Relaxed structures from a DFT study of interstitial C at the 30° Shockley partial in Si (Fd-3m)

They can include metastable forms and reference structures, such as a clean host or a free molecule. Learned potentials proposed many of the starting structures, and made any amorphous part.

The defect in the dipole's cell (CSi576), relaxed in r2SCAN:
577
Lattice="20.5541 -18.8822 0.9265 19.5229 18.8822 -0.7957 0 0 15.3992" pbc="T T T"
Si 11.992 9.034 -0.333
Si 27.567 9.821 -0.254
Si 16.499 5.889 -0.159
Si 25.383 6.666 -0.162
Si 25.363 9.016 -0.178
Si 14.232 9.816 -0.22
Si 14.255 12.185 -0.212
Si 16.55 3.533 -0.088
Si 23.227 3.527 -0.061
Si 23.172 5.88 -0.12
Si 18.724 6.668 -0.127
Si 18.706 9.024 -0.148
Si 20.93 9.806 -0.138
Si 20.939 12.163 -0.115
Si 23.159 12.948 -0.134
Si 16.5 12.955 -0.132
Si 16.559 15.315 -0.065
Si 23.196 15.305 -0.073
Si 21.019 2.738 -0.044
Si 18.802 16.106 -0.035
Si 12.38 -0.412 0.14
Si 18.911 -0.401 0.082
Si 14.55 0.389 0.067
Si 21.115 0.384 0.065
Si 25.758 -2.754 0.244
Si 12.423 -2.78 0.267
Si 10.289 -6.038 0.441
Si 10.285 -3.729 0.438
Si 30.348 -3.418 0.384
C 32.975 -0.848 0.374
Si 30.326 -5.817 0.477
Si 32.64 -2.643 0.533
Si 8.049 -6.729 0.559
Si 5.879 -2.773 0.669
Si 5.957 -0.392 0.846
Si 3.793 0.409 0.935
Si 39.555 -0.409 1.067
Si 37.364 0.397 1.097
Si 4.068 2.764 1.161
Si 6.336 3.531 1.24
Si 6.38 5.897 1.314
Si 33.128 3.557 1.479
Si 33.129 5.913 1.492
Si 8.628 6.653 1.511
Si 28.702 6.711 1.628
Si 28.689 9.05 1.641
Si 10.875 9.855 1.561
Si 9.189 -0.625 1.716
Si 10.952 2.694 1.676
Si 30.906 2.853 1.735
Si 13.136 5.882 1.671
Si 15.366 6.671 1.748
Si 15.356 9.034 1.717
Si 13.174 3.518 1.757
Si 26.55 3.536 1.814
Si 19.842 5.879 1.807
Si 26.506 5.89 1.752
Si 22.06 6.662 1.803
Si 22.038 9.015 1.784
Si 17.589 9.81 1.772
Si 24.254 9.797 1.753
Si 24.255 12.146 1.772
Si 17.606 12.169 1.794
Si 19.837 12.953 1.817
Si 32.646 0.001 1.85
Si 24.475 0.385 1.949
Si 17.679 2.742 1.859
Si 24.35 2.74 1.865
Si 19.897 3.525 1.869
Si 19.889 15.311 1.883
Si 22.116 16.106 1.875
Si 15.596 -0.402 2.04
Si 22.269 -0.405 1.979
Si 28.725 -0.416 1.991
Si 11.248 0.368 2.036
Si 17.8 0.389 2.003
Si 17.966 -16.117 2.102
Si 20.192 -15.321 2.081
Si 20.176 -3.54 2.11
Si 15.725 -2.756 2.127
Si 22.394 -2.758 2.115
Si 20.242 -12.963 2.153
Si 15.817 -12.174 2.21
Si 22.472 -12.18 2.166
Si 15.818 -9.821 2.234
Si 22.487 -9.821 2.194
Si 18.035 -9.034 2.194
Si 24.719 -9.043 2.238
Si 18.013 -6.68 2.179
Si 24.707 -6.682 2.215
Si 13.571 -5.909 2.246
Si 20.231 -5.895 2.167
Si 13.528 -3.556 2.192
Si 26.905 -3.535 2.207
Si 26.939 -5.896 2.288
Si 9.172 -2.885 2.328
Si 29.137 -2.722 2.266
Si 29.202 -9.845 2.391
Si 11.389 -9.071 2.358
Si 11.377 -6.732 2.376
Si 31.446 -6.64 2.435
Si 6.944 -5.958 2.502
Si 6.963 -3.619 2.543
Si 33.679 -5.841 2.602
Si 33.692 -3.447 2.576
Si 30.639 0.66 2.618
Si 7.261 0.366 2.693
Si 35.972 -2.745 2.77
Si 2.727 -0.408 2.854
Si 0.539 0.4 2.904
Si 36.27 -0.391 3.016
Si 7.481 2.707 3.147
Si 34.224 0.65 3.357
Si 34.243 2.965 3.433
Si 32.029 6.707 3.441
Si 9.751 3.436 3.532
Si 9.755 5.829 3.469
Si 11.992 9.04 3.513
Si 29.782 3.728 3.613
Si 29.783 6.035 3.572
Si 11.989 6.657 3.566
Si 14.225 9.84 3.617
Si 27.583 9.808 3.593
Si 14.239 12.219 3.616
Si 14.318 2.735 3.723
Si 27.646 2.759 3.748
Si 16.495 5.883 3.689
Si 23.182 5.879 3.727
Si 18.721 6.664 3.722
Si 25.393 6.671 3.683
Si 18.707 9.022 3.698
Si 25.369 9.021 3.668
Si 20.931 9.806 3.709
Si 20.947 12.164 3.73
Si 23.17 12.949 3.711
Si 16.488 12.972 3.709
Si 21.025 2.738 3.803
Si 16.544 3.525 3.762
Si 23.233 3.525 3.785
Si 16.531 15.335 3.768
Si 23.219 15.307 3.77
Si 18.782 16.11 3.814
Si 18.953 -0.399 3.918
Si 25.48 -0.406 3.944
Si 14.44 0.385 3.947
Si 21.157 0.385 3.901
Si 27.642 0.388 3.901
Si 21.281 -16.115 3.997
Si 23.523 -15.321 4.019
Si 19.055 -2.753 4.025
Si 12.228 -0.431 4.045
Si 16.943 -15.249 4.069
Si 23.579 -12.961 4.094
Si 16.944 -12.91 4.124
Si 19.16 -12.146 4.09
Si 19.156 -9.798 4.117
Si 21.378 -9.025 4.117
Si 21.353 -6.672 4.101
Si 16.902 -5.896 4.106
Si 23.577 -5.898 4.126
Si 16.848 -3.543 4.052
Si 23.524 -3.544 4.062
Si 12.417 -2.777 4.123
Si 25.744 -2.751 4.098
Si 25.821 -12.185 4.157
Si 25.846 -9.817 4.177
Si 14.714 -9.035 4.17
Si 14.693 -6.685 4.158
Si 28.094 -6.652 4.24
Si 12.509 -9.842 4.253
Si 28.087 -9.034 4.289
Si 10.246 -5.918 4.296
Si 30.332 -5.822 4.329
Si 10.228 -3.557 4.299
Si 30.342 -3.426 4.266
Si 8.047 -6.728 4.409
Si 5.923 -2.793 4.51
Si 32.629 -2.674 4.565
Si 6.141 -0.431 4.631
Si 3.935 0.391 4.737
Si 39.504 -0.406 4.944
Si 37.314 0.405 4.998
Si 30.86 0.685 4.968
Si 4.089 2.755 4.999
Si 32.944 -0.344 5.075
Si 6.351 3.521 5.073
Si 6.388 5.889 5.155
Si 33.123 3.702 5.36
Si 33.133 6.018 5.378
Si 8.634 6.649 5.355
Si 10.876 9.85 5.411
Si 10.925 2.68 5.54
Si 30.92 2.951 5.48
Si 13.127 5.872 5.521
Si 28.689 6.73 5.534
Si 28.685 9.064 5.519
Si 13.16 3.503 5.609
Si 26.495 5.899 5.611
Si 15.36 6.668 5.591
Si 22.062 6.661 5.648
Si 15.352 9.034 5.552
Si 22.039 9.013 5.63
Si 17.587 9.81 5.613
Si 24.255 9.794 5.602
Si 24.253 12.143 5.625
Si 17.607 12.171 5.628
Si 17.684 2.742 5.704
Si 24.337 2.744 5.725
Si 19.9 3.525 5.715
Si 26.534 3.547 5.666
Si 19.846 5.878 5.652
Si 19.84 12.952 5.658
Si 19.894 15.31 5.718
Si 22.125 16.106 5.71
Si 15.631 -0.403 5.844
Si 28.911 -0.361 5.779
Si 17.827 0.39 5.823
Si 20.198 -15.315 5.942
Si 22.226 -0.404 5.868
Si 24.414 0.39 5.861
Si 17.972 -16.108 5.971
Si 20.243 -12.956 6.008
Si 22.472 -12.172 6.021
Si 22.49 -9.813 6.046
Si 18.044 -9.018 6.049
Si 18.015 -6.668 6.036
Si 20.232 -5.89 6.021
Si 13.534 -3.559 6.041
Si 20.173 -3.537 5.964
Si 15.731 -2.757 5.969
Si 22.389 -2.756 5.969
Si 11.094 0.347 5.985
Si 15.835 -12.135 6.069
Si 15.828 -9.792 6.092
Si 24.723 -9.034 6.091
Si 24.713 -6.671 6.066
Si 13.577 -5.912 6.088
Si 26.947 -5.881 6.138
Si 26.91 -3.514 6.059
Si 29.146 -2.695 6.13
Si 29.203 -9.849 6.24
Si 11.388 -9.071 6.185
Si 11.38 -6.734 6.177
Si 31.445 -6.647 6.292
Si 9.149 -2.878 6.306
Si 6.94 -5.962 6.356
Si 6.948 -3.625 6.421
Si 33.688 -5.875 6.471
Si 33.727 -3.5 6.519
Si 35.996 -2.756 6.64
Si 2.79 -0.407 6.645
Si 7.103 0.392 6.644
Si 0.599 0.399 6.707
Si 36.165 -0.393 6.91
Si 9.15 -0.625 6.959
Si 7.452 2.723 7.017
Si 33.958 0.434 7.06
Si 34.171 2.796 7.217
Si 9.748 5.831 7.323
Si 32.018 6.754 7.32
Si 9.735 3.442 7.387
Si 29.816 5.947 7.432
Si 11.985 6.651 7.416
Si 11.993 9.031 7.361
Si 29.829 3.598 7.461
Si 16.5 5.887 7.531
Si 25.38 6.671 7.539
Si 18.708 9.022 7.542
Si 25.362 9.02 7.522
Si 14.233 9.813 7.466
Si 27.567 9.826 7.45
Si 14.259 12.181 7.468
Si 14.332 2.736 7.569
Si 27.65 2.775 7.591
Si 16.551 3.531 7.607
Si 23.222 3.531 7.641
Si 23.17 5.883 7.581
Si 18.726 6.666 7.567
Si 20.932 9.804 7.557
Si 20.942 12.16 7.577
Si 23.162 12.946 7.561
Si 16.503 12.952 7.555
Si 16.565 15.311 7.619
Si 23.2 15.302 7.62
Si 27.8 0.425 7.698
Si 21.015 2.74 7.658
Si 18.809 16.104 7.659
Si 21.302 -16.116 7.842
Si 12.382 -0.413 7.839
Si 18.905 -0.399 7.785
Si 25.601 -0.397 7.76
Si 14.553 0.388 7.765
Si 21.106 0.386 7.772
Si 16.874 -15.31 7.915
Si 23.539 -15.323 7.861
Si 23.586 -12.964 7.939
Si 19.137 -12.171 7.943
Si 16.839 -3.536 7.905
Si 23.526 -3.538 7.911
Si 19.046 -2.751 7.878
Si 25.751 -2.748 7.949
Si 16.914 -12.953 7.977
Si 25.828 -12.193 8.002
Si 19.148 -9.814 7.969
Si 25.847 -9.824 8.025
Si 14.709 -9.026 8.028
Si 21.372 -9.032 7.969
Si 14.683 -6.678 8.016
Si 21.354 -6.675 7.952
Si 16.894 -5.889 7.96
Si 23.579 -5.895 7.976
Si 12.424 -2.782 7.966
Si 12.489 -9.792 8.122
Si 28.085 -9.041 8.138
Si 28.087 -6.66 8.091
Si 10.291 -6.041 8.143
Si 10.287 -3.732 8.138
Si 30.326 -3.446 8.126
Si 30.323 -5.837 8.184
Si 8.049 -6.726 8.261
Si 5.883 -2.776 8.364
Si 32.601 -2.712 8.46
Si 5.965 -0.395 8.539
Si 3.805 0.408 8.626
Si 39.571 -0.411 8.748
Si 37.383 0.395 8.792
Si 4.072 2.763 8.861
Si 6.338 3.529 8.94
Si 32.811 -0.374 8.956
Si 6.38 5.893 9.014
Si 33.118 3.616 9.179
Si 33.134 5.953 9.207
Si 8.628 6.646 9.21
Si 10.876 9.837 9.261
Si 9.19 -0.627 9.415
Si 10.951 2.693 9.375
Si 30.909 2.882 9.398
Si 13.136 5.879 9.368
Si 15.37 6.662 9.439
Si 28.691 6.735 9.352
Si 15.362 9.02 9.402
Si 28.684 9.068 9.356
Si 13.174 3.516 9.455
Si 26.54 3.549 9.517
Si 19.84 5.882 9.507
Si 26.499 5.901 9.458
Si 22.058 6.664 9.505
Si 22.037 9.017 9.484
Si 17.594 9.802 9.463
Si 24.253 9.799 9.455
Si 24.254 12.147 9.472
Si 17.615 12.159 9.48
Si 19.844 12.948 9.51
Si 17.677 2.745 9.559
Si 24.344 2.746 9.568
Si 19.895 3.527 9.57
Si 19.901 15.304 9.574
Si 22.125 16.103 9.568
Si 15.594 -0.4 9.742
Si 22.258 -0.403 9.688
Si 28.826 -0.378 9.673
Si 11.249 0.366 9.735
Si 17.797 0.392 9.706
Si 24.459 0.391 9.664
Si 17.975 -16.119 9.804
Si 20.198 -15.321 9.781
Si 20.174 -3.538 9.812
Si 15.725 -2.754 9.829
Si 22.389 -2.755 9.816
Si 20.244 -12.964 9.854
Si 15.824 -12.157 9.919
Si 22.473 -12.18 9.867
Si 15.823 -9.809 9.94
Si 22.487 -9.821 9.896
Si 18.039 -9.027 9.897
Si 24.72 -9.042 9.939
Si 18.015 -6.675 9.882
Si 24.707 -6.68 9.916
Si 20.231 -5.892 9.869
Si 13.528 -3.553 9.895
Si 26.898 -3.529 9.91
Si 13.571 -5.906 9.951
Si 26.938 -5.893 9.99
Si 9.172 -2.887 10.028
Si 29.123 -2.71 9.985
Si 30.892 0.614 9.973
Si 29.201 -9.854 10.091
Si 11.387 -9.061 10.079
Si 11.375 -6.724 10.087
Si 31.45 -6.664 10.138
Si 6.943 -5.958 10.204
Si 6.963 -3.619 10.244
Si 33.704 -5.919 10.311
Si 33.754 -3.558 10.35
Si 7.261 0.363 10.393
Si 36.021 -2.785 10.477
Si 2.743 -0.411 10.541
Si 0.562 0.396 10.585
Si 36.31 -0.432 10.697
Si 34.151 0.382 10.757
Si 7.481 2.704 10.847
Si 34.206 2.751 11.04
Si 9.75 3.431 11.232
Si 9.754 5.822 11.169
Si 32.036 6.691 11.165
Si 11.993 9.026 11.214
Si 29.797 3.707 11.292
Si 29.79 6.017 11.275
Si 11.988 6.647 11.266
Si 14.239 9.791 11.314
Si 27.579 9.813 11.306
Si 14.269 12.149 11.313
Si 14.317 2.737 11.424
Si 27.654 2.766 11.438
Si 16.493 5.886 11.389
Si 23.179 5.882 11.43
Si 18.72 6.666 11.423
Si 25.389 6.676 11.389
Si 18.705 9.024 11.399
Si 25.366 9.025 11.373
Si 20.93 9.807 11.41
Si 20.946 12.164 11.431
Si 16.507 12.935 11.405
Si 23.169 12.949 11.413
Si 21.024 2.741 11.506
Si 16.542 3.528 11.463
Si 23.232 3.528 11.49
Si 16.576 15.29 11.465
Si 23.218 15.307 11.471
Si 18.808 16.099 11.508
Si 18.949 -0.398 11.623
Si 25.523 -0.401 11.626
Si 14.437 0.387 11.648
Si 21.152 0.387 11.608
Si 27.698 0.4 11.57
Si 21.282 -16.119 11.697
Si 23.522 -15.323 11.72
Si 19.054 -2.752 11.727
Si 12.226 -0.429 11.747
Si 16.888 -15.324 11.756
Si 16.919 -12.967 11.822
Si 23.577 -12.965 11.795
Si 19.138 -12.177 11.789
Si 19.145 -9.821 11.817
Si 21.368 -9.037 11.818
Si 21.348 -6.681 11.802
Si 16.902 -5.897 11.809
Si 23.573 -5.902 11.827
Si 16.847 -3.543 11.754
Si 23.519 -3.545 11.76
Si 12.416 -2.775 11.825
Si 25.737 -2.75 11.797
Si 25.819 -12.19 11.857
Si 25.843 -9.823 11.877
Si 14.713 -9.036 11.876
Si 14.692 -6.686 11.862
Si 28.089 -6.666 11.939
Si 12.513 -9.853 11.969
Si 28.083 -9.045 11.989
Si 10.243 -5.912 12.003
Si 30.327 -5.85 12.025
Si 10.225 -3.552 12.003
Si 30.341 -3.465 11.959
Si 8.044 -6.723 12.117
Si 5.921 -2.793 12.211
Si 32.639 -2.769 12.26
Si 6.137 -0.431 12.334
Si 3.93 0.389 12.439
Si 30.962 0.582 12.434
Si 33.028 -0.449 12.61
Si 39.539 -0.416 12.619
Si 37.36 0.383 12.659
Si 4.087 2.753 12.7
Si 6.349 3.518 12.773
Si 6.387 5.886 12.855
Si 33.155 3.538 13.031
Si 30.942 2.831 13.113
Si 33.152 5.894 13.062
Si 8.632 6.643 13.056
Si 10.872 9.838 13.112
Si 10.924 2.68 13.242
Si 13.127 5.871 13.225
Si 28.701 6.708 13.237
Si 28.69 9.048 13.223
Si 13.159 3.503 13.311
Si 26.5 5.896 13.31
Si 15.361 6.663 13.299
Si 15.355 9.026 13.266
Si 22.036 9.016 13.334
Si 17.589 9.806 13.32
Si 24.251 9.796 13.306
Si 24.249 12.145 13.328
Si 17.611 12.166 13.341
Si 29.001 -0.369 13.408
Si 17.683 2.745 13.406
Si 24.346 2.741 13.423
Si 19.898 3.527 13.418
Si 26.545 3.544 13.361
Si 19.843 5.881 13.355
Si 22.059 6.663 13.351
Si 19.842 12.951 13.363
Si 19.898 15.308 13.426
Si 22.126 16.106 13.415
Si 15.629 -0.402 13.546
Si 17.823 0.392 13.525
Si 24.441 0.387 13.546
Si 20.182 -15.325 13.638
Si 22.244 -0.406 13.561
Si 17.957 -16.134 13.663
Si 20.235 -12.969 13.707
Si 22.465 -12.178 13.72
Si 22.485 -9.819 13.746
Si 18.036 -9.036 13.748
Si 18.011 -6.681 13.735
Si 20.228 -5.897 13.721
Si 13.533 -3.559 13.742
Si 20.172 -3.542 13.664
Si 26.909 -3.517 13.747
Si 15.729 -2.756 13.67
Si 22.388 -2.759 13.669
Si 11.09 0.349 13.686
Si 15.825 -12.174 13.764
Si 15.821 -9.822 13.79
Si 24.719 -9.038 13.79
Si 24.713 -6.675 13.765
Si 13.575 -5.912 13.79
Si 26.946 -5.884 13.834
Si 29.142 -2.703 13.806
Si 29.201 -9.857 13.94
Si 11.389 -9.074 13.889
Si 11.379 -6.736 13.879
Si 31.442 -6.664 13.992
Si 9.145 -2.874 14.008
Si 6.935 -5.958 14.06
Si 6.944 -3.621 14.125
Si 33.707 -5.96 14.15
Si 33.779 -3.623 14.151
Si 36.032 -2.809 14.317
Si 7.096 0.394 14.348
Si 2.781 -0.406 14.352
Si 0.586 0.395 14.413
Si 36.27 -0.454 14.552
Si 34.027 0.14 14.641
Si 9.145 -0.621 14.661
Si 7.451 2.724 14.718
Si 34.138 2.581 14.933
Si 9.747 5.832 15.024
Si 32.034 6.701 14.99
Si 9.734 3.443 15.089
Si 29.866 3.508 15.13
Si 29.84 5.88 15.117
Si 11.984 6.653 15.119
Si 27.852 0.418 15.346
Si 14.331 2.736 15.27
Si 27.662 2.761 15.283
Si 25.637 -0.402 15.441
Si 21.293 -16.119 15.54
Si 16.819 -15.383 15.611
Si 23.533 -15.325 15.56
Si 23.585 -12.965 15.637
Si 19.116 -12.2 15.641
Si 16.839 -3.541 15.604
Si 23.53 -3.541 15.609
Si 19.046 -2.754 15.577
Si 16.891 -13.008 15.672
Si 25.827 -12.194 15.7
Si 19.137 -9.837 15.667
Si 25.848 -9.824 15.724
Si 14.707 -9.04 15.721
Si 21.363 -9.044 15.668
Si 14.682 -6.689 15.712
Si 21.35 -6.684 15.65
Si 16.891 -5.896 15.658
Si 23.578 -5.9 15.674
Si 12.495 -9.832 15.806
Si 28.086 -9.037 15.836
Si 28.094 -6.655 15.787
